Relaxed structures: CuSn with Zn on 1 of 10 Sn sites

The cell and atoms relaxed within their starting symmetry. The learned potential PET-MAD chose the sites of any additives.

The crystal (Cu10Sn9Zn), relaxed in r2SCAN:
{"group": "C2", "cell": {"a": 15.883, "b": 7.079, "c": 6.466, "beta": 90.16}, "sites": [["Cu", "4c", 0.0482, 0.6524, 0.657], ["Cu", "4c", 0.0486, 0.1387, 0.1497], ["Cu", "4c", 0.1479, 0.6506, 0.952], ["Cu", "4c", 0.1503, 0.1551, 0.4479], ["Cu", "4c", 0.2495, 0.6532, 0.2519], ["Sn", "2b", 0, 0.9805, 0.5], ["Sn", "4c", 0.0982, 0.4855, 0.2968], ["Sn", "4c", 0.0986, 0.3155, 0.8032], ["Sn", "4c", 0.1979, 0.8179, 0.6033], ["Sn", "4c", 0.1985, 0.9838, 0.0958], ["Zn", "2a", 0, 0.814, 0]]}
